Relaxed structures: P-4m2 Si3Ge(110) [diamond structure (100)] on Pa-3 SrN2O6(100)

2 cells of Si3Ge(110) on 1 of SrN2O6(100), with [1-1-1] along [010]; the film is strained by −0.7% and −1.1% in the plane and +0.9% along its normal. The learned potential PET-MAD placed the film on the substrate, for up to three pairs of terminations. DFT then relaxed up to 6 Å on each side of the interface, with the rest of the substrate held and the rest of the film rigid, and the same atoms of each slab alone.

The strained slab of P-4m2 Si3Ge(110) [diamond structure (100)] alone (Ge18H8Si54), relaxed in r2SCAN+rVV10:
80
Lattice="7.684 0 0 0 7.684 0 0 0 38.4" pbc="T T F"
Si 3.622 2.466 6.593
Si 3.804 4.755 6.627
Ge 1.389 1.703 7.201
Ge 6.058 5.506 7.178
Si 5.636 1.737 7.483
Si 1.761 5.473 7.459
Si 5.625 7.384 8.66
Si 1.803 7.496 8.662
Si 1.748 3.547 8.788
Si 5.676 3.679 8.787
Si 3.713 7.448 10.079
Ge 7.555 7.449 10.093
Ge 3.712 3.606 10.165
Si 7.554 3.608 10.212
Si 3.745 1.651 11.511
Si 7.523 1.678 11.524
Si 7.584 5.537 11.526
Si 3.68 5.56 11.51
Ge 1.79 1.686 12.894
Si 5.634 1.686 12.914
Si 1.792 5.528 12.914
Ge 5.632 5.528 12.894
Si 1.756 3.623 14.282
Si 5.669 3.589 14.283
Si 1.827 7.431 14.283
Si 5.598 7.465 14.282
Ge 3.711 3.607 15.652
Si 7.555 3.607 15.673
Si 3.713 7.449 15.673
Ge 7.553 7.449 15.652
Si 3.748 1.668 17.042
Si 7.519 1.702 17.04
Si 3.677 5.544 17.04
Si 7.59 5.51 17.042
Ge 1.79 1.686 18.411
Si 5.634 1.686 18.431
Si 1.792 5.528 18.431
Ge 5.632 5.528 18.411
Si 1.756 3.623 19.799
Si 5.669 3.589 19.8
Si 1.827 7.431 19.8
Si 5.598 7.465 19.799
Ge 3.711 3.607 21.17
Si 7.555 3.607 21.19
Si 3.713 7.449 21.19
Ge 7.553 7.449 21.17
Si 3.748 1.668 22.559
Si 7.519 1.702 22.558
Si 3.677 5.544 22.558
Si 7.59 5.51 22.559
Ge 1.79 1.686 23.929
Si 5.634 1.686 23.949
Si 1.792 5.528 23.949
Ge 5.632 5.528 23.929
Si 1.776 3.629 25.322
Si 5.656 3.586 25.313
Si 1.814 7.428 25.313
Si 5.618 7.471 25.322
Ge 3.725 3.61 26.706
Si 7.55 3.61 26.687
Si 3.708 7.452 26.687
Ge 7.567 7.452 26.706
Si 3.725 1.655 28.077
Si 7.557 1.722 28.076
Si 7.567 5.497 28.077
Si 3.715 5.564 28.076
Si 5.643 1.637 29.406
Si 1.801 5.48 29.406
Ge 1.799 1.785 29.457
Ge 5.641 5.627 29.457
H 5.608 2.808 30.315
H 1.766 6.649 30.315
H 1.767 0.619 30.436
H 5.609 4.462 30.436
Si 1.839 3.673 30.831
Si 5.681 7.515 30.831
H 0.644 3.671 31.719
H 3.059 3.669 31.681
H 4.486 7.513 31.719
H 6.901 7.511 31.681
